Relaxed structures from a DFT study of Si at the Σ11 (332)[1-10] symmetric tilt grain boundary in bcc Mo

They can include metastable forms and reference structures, such as a clean host or a free molecule. Learned potentials proposed many of the starting structures, and made any amorphous part.

A periodic cell (Mo151Si), relaxed in r2SCAN with the first 24 atoms held:
152
Lattice="8.9117 5.225 0 -8.9117 5.225 0 0 0 25.9668" pbc="T T T"
Mo 0 1.098 0.653
Mo -4.456 6.323 0.653
Mo 0 6.323 0.653
Mo 4.456 6.323 0.653
Mo -6.684 4.911 0.96
Mo -2.228 4.911 0.96
Mo 2.228 4.911 0.96
Mo 6.684 4.911 0.96
Mo -4.456 3.46 1.868
Mo 0 3.46 1.868
Mo 4.456 3.46 1.868
Mo 0 8.685 1.868
Mo 0 0.848 24.099
Mo -4.456 6.073 24.099
Mo 0 6.073 24.099
Mo 4.456 6.073 24.099
Mo -2.228 2.299 25.007
Mo 2.228 2.299 25.007
Mo -2.228 7.524 25.007
Mo 2.228 7.524 25.007
Mo -4.456 3.711 25.314
Mo 0 3.711 25.314
Mo 4.456 3.711 25.314
Mo 0 8.936 25.314
Mo -2.229 2.039 2.454
Mo 2.227 2.04 2.455
Mo -2.228 7.262 2.455
Mo 2.227 7.264 2.457
Mo 0.001 0.597 3.149
Mo -4.457 5.821 3.149
Mo 0.001 5.822 3.15
Mo 4.455 5.821 3.148
Mo -6.683 4.417 3.785
Mo -2.228 4.416 3.787
Mo 2.227 4.416 3.785
Mo 6.685 4.418 3.783
Mo -4.455 2.988 4.494
Mo -0.001 2.988 4.493
Mo 4.457 2.989 4.494
Mo -0.002 8.214 4.494
Mo -2.226 1.569 5.14
Mo 2.23 1.571 5.144
Mo -2.226 6.793 5.14
Mo 2.232 6.796 5.144
Mo 0.006 0.144 5.82
Mo -4.457 5.367 5.821
Mo 0.004 5.367 5.822
Mo 4.454 5.369 5.82
Mo -6.677 3.943 6.492
Mo -2.224 3.946 6.496
Mo 2.226 3.945 6.492
Mo 6.687 3.949 6.485
Mo 0.002 2.525 7.168
Mo -4.454 7.747 7.158
Mo 0.006 7.746 7.157
Mo 4.463 7.751 7.169
Mo -2.226 6.319 7.828
Mo 6.687 6.324 7.842
Mo -6.672 6.324 7.855
Mo 2.223 6.324 7.855
Mo -4.452 4.901 8.498
Mo 0.005 4.9 8.499
Mo 4.447 4.908 8.479
Mo 0.019 10.133 8.48
Mo -2.222 3.475 9.203
Mo 2.226 3.466 9.204
Mo -2.223 8.712 9.158
Mo 2.24 8.692 9.204
Mo 0.006 2.071 9.839
Mo -4.438 7.292 9.82
Mo -0.009 7.292 9.82
Mo 4.46 7.295 9.839
Mo 6.69 5.836 10.522
Mo -2.223 5.878 10.532
Mo -6.659 5.848 10.558
Mo 2.217 5.848 10.557
Mo -4.444 4.446 11.139
Mo 0.001 4.446 11.139
Mo 4.453 4.432 11.093
Mo 0.015 9.658 11.093
Si -2.222 8.367 11.843
Mo 2.256 2.925 11.997
Mo -2.224 2.981 11.988
Mo 2.208 8.151 11.994
Mo -0.01 1.557 12.341
Mo 4.476 6.782 12.34
Mo -4.351 6.819 12.362
Mo -0.093 6.819 12.362
Mo -4.488 4.095 13.635
Mo 0.031 4.097 13.635
Mo 4.512 4.077 13.612
Mo -0.055 9.302 13.614
Mo -2.228 5.432 13.934
Mo -6.694 5.509 13.889
Mo 2.241 5.508 13.889
Mo 6.685 5.542 13.966
Mo 0.012 1.714 14.865
Mo -4.47 6.92 14.889
Mo 0.012 6.921 14.891
Mo 4.443 6.938 14.865
Mo -2.228 3.163 15.407
Mo 2.245 3.159 15.424
Mo -2.227 8.365 15.432
Mo 2.211 8.382 15.425
Mo -4.465 4.59 16.139
Mo 0.009 4.59 16.139
Mo 4.452 4.592 16.128
Mo 0.002 9.817 16.127
Mo -6.691 6.009 16.77
Mo -2.23 6.003 16.768
Mo 2.232 6.009 16.771
Mo 6.682 6.007 16.764
Mo -0.001 2.218 17.471
Mo -4.457 7.441 17.48
Mo 0.001 7.44 17.48
Mo 4.458 7.443 17.471
Mo -2.229 3.642 18.121
Mo 2.229 3.643 18.123
Mo -2.229 8.865 18.105
Mo 2.224 8.868 18.123
Mo -4.457 5.075 18.802
Mo 0 5.075 18.802
Mo 4.457 5.076 18.801
Mo -0.001 10.301 18.8
Mo -6.686 6.505 19.475
Mo -2.228 6.502 19.479
Mo 2.229 6.505 19.474
Mo 6.683 6.503 19.475
Mo -4.456 2.709 20.146
Mo -0.001 2.708 20.147
Mo 4.457 2.711 20.147
Mo -0.003 7.936 20.147
Mo -6.684 4.141 20.823
Mo -2.228 4.142 20.823
Mo 2.228 4.141 20.823
Mo 6.684 4.141 20.824
Mo -0.001 0.342 21.474
Mo -4.459 5.567 21.475
Mo 0.001 5.567 21.475
Mo 4.454 5.567 21.474
Mo -2.227 1.776 22.179
Mo 2.228 1.776 22.182
Mo -2.228 7.001 22.182
Mo 2.229 7.002 22.182
Mo -4.456 3.19 22.816
Mo -0.001 3.189 22.816
Mo 4.454 3.189 22.817
Mo -0.001 8.414 22.817
Mo -6.684 4.636 23.516
Mo -2.228 4.637 23.514
Mo 2.228 4.636 23.516
Mo 6.683 4.637 23.513

A periodic cell (Mo151Si), relaxed in r2SCAN with the first 24 atoms held:
152
Lattice="8.9117 5.225 0 -8.9117 5.225 0 0 0 25.9668" pbc="T T T"
Mo 0 1.098 0.653
Mo -4.456 6.323 0.653
Mo 0 6.323 0.653
Mo 4.456 6.323 0.653
Mo -6.684 4.911 0.96
Mo -2.228 4.911 0.96
Mo 2.228 4.911 0.96
Mo 6.684 4.911 0.96
Mo -4.456 3.46 1.868
Mo 0 3.46 1.868
Mo 4.456 3.46 1.868
Mo 0 8.685 1.868
Mo 0 0.848 24.099
Mo -4.456 6.073 24.099
Mo 0 6.073 24.099
Mo 4.456 6.073 24.099
Mo -2.228 2.299 25.007
Mo 2.228 2.299 25.007
Mo -2.228 7.524 25.007
Mo 2.228 7.524 25.007
Mo -4.456 3.711 25.314
Mo 0 3.711 25.314
Mo 4.456 3.711 25.314
Mo 0 8.936 25.314
Mo -2.229 2.032 2.458
Mo 2.228 2.034 2.466
Mo -2.23 7.258 2.463
Mo 2.228 7.257 2.459
Mo 0.001 0.589 3.152
Mo -4.455 5.813 3.151
Mo 0.001 5.814 3.153
Mo 4.457 5.811 3.155
Mo -6.684 4.405 3.787
Mo -2.226 4.405 3.787
Mo 2.226 4.405 3.789
Mo 6.687 4.405 3.789
Mo -4.455 2.971 4.499
Mo 0 2.975 4.5
Mo 4.458 2.975 4.497
Mo 0.001 8.2 4.499
Mo -2.225 1.556 5.146
Mo 2.23 1.553 5.144
Mo -2.224 6.779 5.144
Mo 2.233 6.781 5.148
Mo 0.015 0.127 5.836
Mo -4.453 5.341 5.815
Mo 4.459 5.341 5.821
Mo -0.01 5.352 5.835
Mo -6.685 3.922 6.492
Mo -2.22 3.924 6.494
Mo 2.229 3.928 6.489
Mo 6.691 3.929 6.49
Mo -4.452 7.721 7.138
Mo -0.001 2.495 7.17
Mo 0.011 7.721 7.17
Mo 4.462 7.705 7.176
Mo 2.229 6.303 7.843
Mo 6.691 6.304 7.843
Mo -6.647 6.311 7.879
Mo -2.256 6.311 7.878
Mo 4.462 4.828 8.512
Mo -4.45 4.85 8.47
Mo 0.01 4.87 8.496
Mo 0.002 10.095 8.495
Mo -2.219 3.442 9.201
Mo 2.212 3.46 9.192
Mo -2.2 8.685 9.192
Mo 2.233 8.666 9.201
Si -4.451 7.235 9.736
Mo 0.003 2.038 9.843
Mo 0.008 7.263 9.842
Mo 4.461 7.262 9.835
Mo -6.687 5.83 10.526
Mo -2.21 5.83 10.525
Mo 2.237 5.82 10.53
Mo 6.691 5.818 10.529
Mo -4.447 4.431 11.087
Mo 0.004 4.402 11.121
Mo 4.462 4.376 11.089
Mo 0.012 9.625 11.123
Mo -2.224 2.949 12.002
Mo 2.237 2.959 11.987
Mo -2.226 8.184 11.985
Mo 2.233 8.17 12.001
Mo 0.005 1.538 12.34
Mo -4.449 6.761 12.289
Mo 0.006 6.762 12.341
Mo 4.462 6.767 12.32
Mo -4.462 4.139 13.608
Mo 0.001 4.114 13.633
Mo 4.454 4.13 13.602
Mo -0.006 9.34 13.634
Mo -6.68 5.537 13.923
Mo -2.235 5.533 13.922
Mo 2.225 5.533 13.93
Mo 6.684 5.532 13.93
Mo -4.459 6.979 14.828
Mo 4.452 6.985 14.845
Mo -0.003 1.747 14.861
Mo -0.006 6.973 14.861
Mo -2.235 3.189 15.424
Mo 2.232 3.185 15.424
Mo -2.237 8.409 15.424
Mo 2.229 8.414 15.426
Mo -4.458 4.636 16.117
Mo -0.002 4.631 16.129
Mo 4.454 4.632 16.113
Mo -0.003 9.856 16.13
Mo -6.683 6.043 16.76
Mo -2.236 6.043 16.76
Mo 2.226 6.042 16.761
Mo 6.679 6.041 16.76
Mo -0.001 2.249 17.472
Mo -4.458 7.475 17.467
Mo -0.002 7.474 17.472
Mo 4.455 7.473 17.467
Mo -2.233 3.672 18.117
Mo 2.227 3.672 18.117
Mo -2.233 8.897 18.117
Mo 2.227 8.898 18.117
Mo -4.458 5.101 18.797
Mo -0.002 5.101 18.797
Mo 4.454 5.101 18.794
Mo -0.002 10.326 18.798
Mo -6.686 6.528 19.47
Mo -2.23 6.527 19.47
Mo 2.226 6.528 19.469
Mo 6.682 6.528 19.47
Mo -4.458 2.729 20.142
Mo -0.002 2.729 20.143
Mo 4.454 2.729 20.14
Mo -0.002 7.954 20.143
Mo -6.685 4.158 20.82
Mo -2.229 4.158 20.821
Mo 2.228 4.158 20.82
Mo 6.682 4.157 20.82
Mo -0.003 0.357 21.471
Mo -4.458 5.581 21.47
Mo -0.002 5.582 21.471
Mo 4.453 5.581 21.47
Mo -2.229 1.788 22.178
Mo 2.228 1.788 22.179
Mo -2.228 7.013 22.179
Mo 2.228 7.013 22.179
Mo -4.458 3.197 22.815
Mo -0.001 3.197 22.815
Mo 4.455 3.196 22.815
Mo -0.001 8.423 22.815
Mo -6.684 4.643 23.511
Mo -2.229 4.643 23.511
Mo 2.228 4.643 23.511
Mo 6.683 4.643 23.511

A slab (Mo151Si), relaxed in r2SCAN with the first 24 atoms held:
152
Lattice="8.9117 5.225 0 -8.9117 5.225 0 0 0 37.54" pbc="T T F"
Mo -0.002 0.821 16.909
Mo -4.458 6.046 16.909
Mo -0.002 6.046 16.909
Mo 4.454 6.046 16.909
Mo -2.23 2.281 17.808
Mo 2.226 2.281 17.808
Mo -2.23 7.506 17.808
Mo 2.226 7.506 17.808
Mo -4.458 3.699 18.123
Mo -0.002 3.699 18.123
Mo 4.454 3.699 18.123
Mo -0.002 8.924 18.123
Mo -0.002 1.111 19.419
Mo -4.458 6.336 19.419
Mo -0.002 6.336 19.419
Mo 4.454 6.336 19.419
Mo -6.686 4.928 19.713
Mo -2.23 4.928 19.713
Mo 2.226 4.928 19.713
Mo 6.682 4.928 19.713
Mo -4.458 3.476 20.641
Mo -0.002 3.476 20.641
Mo 4.454 3.476 20.641
Mo -0.002 8.701 20.641
Mo -4.458 4.199 6.487
Mo -0.002 4.199 6.487
Mo 4.453 4.199 6.487
Mo -0.002 9.424 6.487
Mo -6.687 5.54 7.046
Mo -2.231 5.54 7.046
Mo 2.225 5.54 7.046
Mo 6.681 5.54 7.046
Mo -0.002 1.807 7.62
Mo -4.458 7.032 7.62
Mo -0.002 7.032 7.62
Mo 4.454 7.032 7.62
Mo -2.228 3.154 8.18
Mo 2.228 3.154 8.18
Mo -2.228 8.379 8.18
Mo 2.228 8.379 8.18
Mo -4.457 4.621 8.91
Mo -0.001 4.621 8.91
Mo 4.455 4.621 8.91
Mo -0.001 9.846 8.91
Mo -6.685 6.01 9.569
Mo -2.229 6.01 9.569
Mo 2.226 6.01 9.569
Mo 6.682 6.01 9.569
Mo 0 2.244 10.252
Mo -4.456 7.469 10.252
Mo 0 7.469 10.252
Mo 4.455 7.468 10.252
Mo -2.231 3.654 10.927
Mo 2.225 3.654 10.927
Mo -2.231 8.879 10.927
Mo 2.225 8.879 10.927
Mo -4.457 5.084 11.63
Mo -0.001 5.084 11.63
Mo 4.455 5.084 11.63
Mo -0.001 10.309 11.63
Mo -6.686 6.516 12.287
Mo -2.231 6.516 12.287
Mo 2.225 6.516 12.287
Mo 6.681 6.516 12.287
Mo -4.459 2.72 12.956
Mo -0.003 2.72 12.956
Mo 4.453 2.72 12.955
Mo -0.003 7.944 12.956
Mo -6.686 4.139 13.64
Mo -2.23 4.139 13.64
Mo 2.226 4.138 13.64
Mo 6.682 4.139 13.64
Mo -0.003 0.335 14.276
Mo -4.459 5.561 14.276
Mo -0.003 5.56 14.276
Mo 4.453 5.561 14.276
Mo -2.23 1.766 14.979
Mo 2.225 1.766 14.979
Mo -2.23 6.991 14.979
Mo 2.225 6.991 14.979
Mo -4.459 3.174 15.62
Mo -0.003 3.173 15.62
Mo 4.453 3.174 15.621
Mo -0.003 8.398 15.62
Mo -6.687 4.621 16.31
Mo -2.231 4.621 16.31
Mo 2.225 4.621 16.31
Mo 6.681 4.621 16.31
Mo -2.231 2.044 21.228
Mo 2.223 2.045 21.223
Mo -2.228 7.269 21.221
Mo 2.225 7.27 21.228
Mo -0.002 0.599 21.923
Mo -4.46 5.822 21.92
Mo -0.004 5.823 21.923
Mo 4.452 5.824 21.918
Mo -6.687 4.415 22.561
Mo -2.23 4.416 22.561
Mo 2.225 4.415 22.56
Mo 6.683 4.415 22.561
Mo -4.458 2.983 23.266
Mo -0.004 2.984 23.263
Mo 4.453 2.985 23.253
Mo -0.003 8.21 23.263
Mo -2.232 1.563 23.898
Mo 2.228 1.564 23.902
Mo -2.233 6.788 23.901
Mo 2.227 6.788 23.898
Mo 0 0.145 24.584
Mo -4.459 5.364 24.585
Mo -0.002 5.37 24.586
Mo 4.453 5.367 24.584
Mo -6.687 3.936 25.252
Mo -2.229 3.937 25.253
Mo 2.222 3.938 25.253
Mo 6.684 3.938 25.255
Mo -0.003 2.507 25.908
Mo -4.456 7.736 25.908
Mo -0.001 7.733 25.907
Mo 4.456 7.732 25.921
Mo -6.687 6.295 26.617
Mo -2.228 6.296 26.616
Mo 2.227 6.304 26.618
Mo 6.683 6.304 26.615
Mo -4.457 4.879 27.279
Mo -0.009 4.894 27.304
Mo 4.455 4.882 27.297
Mo 0.01 10.117 27.304
Mo -2.229 3.434 27.977
Mo 2.21 3.439 27.965
Mo -2.211 8.665 27.964
Mo 2.226 8.658 27.975
Mo -4.456 7.278 28.497
Mo -0.004 2.038 28.624
Mo 4.457 7.243 28.635
Mo 0.001 7.261 28.625
Mo -6.62 5.837 29.402
Mo -2.292 5.837 29.402
Mo 2.235 5.801 29.361
Mo 6.676 5.799 29.358
Mo -4.458 4.438 29.926
Mo 4.456 4.4 29.935
Mo -0.003 4.471 29.922
Mo -0.001 9.696 29.921
Mo -2.216 2.966 30.494
Mo 2.18 2.972 30.483
Mo -2.184 8.198 30.484
Mo 2.213 8.19 30.492
Mo -0.03 1.625 31.05
Mo 4.454 6.84 31.049
Si -4.457 6.881 30.974
Mo 0.019 6.854 31.051

A slab (Mo151Si), relaxed in r2SCAN with the first 24 atoms held:
152
Lattice="8.9117 5.225 0 -8.9117 5.225 0 0 0 37.54" pbc="T T F"
Mo -0.002 0.821 16.909
Mo -4.458 6.046 16.909
Mo -0.002 6.046 16.909
Mo 4.454 6.046 16.909
Mo -2.23 2.281 17.808
Mo 2.226 2.281 17.808
Mo -2.23 7.506 17.808
Mo 2.226 7.506 17.808
Mo -4.458 3.699 18.123
Mo -0.002 3.699 18.123
Mo 4.454 3.699 18.123
Mo -0.002 8.924 18.123
Mo -0.002 1.111 19.419
Mo -4.458 6.336 19.419
Mo -0.002 6.336 19.419
Mo 4.454 6.336 19.419
Mo -6.686 4.928 19.713
Mo -2.23 4.928 19.713
Mo 2.226 4.928 19.713
Mo 6.682 4.928 19.713
Mo -4.458 3.476 20.641
Mo -0.002 3.476 20.641
Mo 4.454 3.476 20.641
Mo -0.002 8.701 20.641
Mo -4.458 4.199 6.487
Mo -0.002 4.199 6.487
Mo 4.454 4.199 6.487
Mo -0.002 9.424 6.487
Mo -6.687 5.541 7.047
Mo -2.231 5.541 7.047
Mo 2.225 5.54 7.047
Mo 6.681 5.54 7.047
Mo -0.002 1.807 7.62
Mo -4.458 7.032 7.62
Mo -0.002 7.032 7.62
Mo 4.454 7.032 7.62
Mo -2.228 3.154 8.181
Mo 2.228 3.154 8.181
Mo -2.228 8.379 8.181
Mo 2.228 8.379 8.181
Mo -4.457 4.621 8.91
Mo -0.001 4.621 8.91
Mo 4.455 4.621 8.91
Mo -0.001 9.846 8.911
Mo -6.685 6.01 9.57
Mo -2.229 6.01 9.57
Mo 2.226 6.01 9.57
Mo 6.682 6.01 9.57
Mo 0 2.244 10.252
Mo -4.456 7.468 10.252
Mo 0 7.468 10.252
Mo 4.456 7.469 10.252
Mo -2.231 3.654 10.927
Mo 2.225 3.654 10.927
Mo -2.231 8.879 10.928
Mo 2.225 8.879 10.928
Mo -4.457 5.084 11.63
Mo -0.001 5.084 11.63
Mo 4.455 5.084 11.63
Mo -0.001 10.309 11.63
Mo -6.686 6.515 12.287
Mo -2.231 6.516 12.287
Mo 2.226 6.515 12.287
Mo 6.681 6.515 12.287
Mo -4.459 2.719 12.956
Mo -0.003 2.719 12.956
Mo 4.453 2.719 12.956
Mo -0.003 7.944 12.956
Mo -6.686 4.138 13.64
Mo -2.23 4.138 13.64
Mo 2.226 4.138 13.64
Mo 6.682 4.139 13.641
Mo -0.003 0.335 14.276
Mo -4.459 5.56 14.276
Mo -0.003 5.56 14.276
Mo 4.453 5.56 14.276
Mo -2.23 1.765 14.979
Mo 2.225 1.765 14.979
Mo -2.23 6.99 14.979
Mo 2.226 6.99 14.979
Mo -4.459 3.173 15.62
Mo -0.003 3.173 15.62
Mo 4.453 3.173 15.619
Mo -0.003 8.398 15.619
Mo -6.687 4.621 16.311
Mo -2.231 4.621 16.311
Mo 2.225 4.621 16.311
Mo 6.681 4.621 16.311
Mo -2.231 2.049 21.222
Mo 2.225 2.047 21.23
Mo -2.231 7.269 21.228
Mo 2.225 7.271 21.231
Mo -0.003 0.6 21.922
Mo -4.461 5.823 21.921
Mo -0.002 5.823 21.921
Mo 4.453 5.825 21.921
Mo -6.686 4.416 22.56
Mo -2.229 4.415 22.562
Mo 2.224 4.416 22.561
Mo 6.682 4.419 22.55
Mo -4.458 2.985 23.266
Mo -0.005 2.985 23.266
Mo 4.456 2.989 23.27
Mo -0.007 8.213 23.27
Mo -2.23 1.564 23.903
Mo 2.223 1.566 23.902
Mo -2.23 6.789 23.896
Mo 2.231 6.791 23.903
Mo 0.001 0.145 24.584
Mo -4.463 5.368 24.584
Mo 0 5.368 24.586
Mo 4.45 5.37 24.584
Mo -6.685 3.94 25.254
Mo -2.231 3.941 25.26
Mo 2.222 3.941 25.255
Mo 6.681 3.942 25.251
Mo -0.004 2.511 25.921
Mo -4.463 7.728 25.897
Mo 0.004 7.729 25.897
Mo 4.458 7.737 25.923
Mo -6.68 6.303 26.625
Mo -2.231 6.297 26.591
Mo 2.219 6.304 26.625
Mo 6.682 6.305 26.615
Mo -4.458 4.885 27.298
Mo -0.001 4.886 27.298
Mo 4.446 4.895 27.286
Mo 0.008 10.119 27.287
Mo -2.229 8.674 27.873
Mo -2.229 3.429 27.985
Mo 2.227 3.436 27.981
Mo 2.225 8.659 27.981
Mo -0.005 2.031 28.64
Mo -4.416 7.282 28.617
Mo -0.046 7.281 28.618
Mo 4.46 7.256 28.639
Mo -2.231 5.785 29.349
Mo -6.664 5.812 29.374
Mo 2.207 5.813 29.375
Mo 6.683 5.753 29.354
Mo 4.462 4.422 29.908
Mo -4.455 4.462 29.94
Mo -0.004 4.462 29.94
Mo -0.008 9.649 29.911
Si -2.228 8.244 30.449
Mo -2.232 2.963 30.511
Mo 2.241 2.954 30.496
Mo 2.211 8.177 30.494
Mo -0.008 1.62 31.049
Mo -4.42 6.896 31.024
Mo -0.041 6.891 31.024
Mo 4.458 6.846 31.05
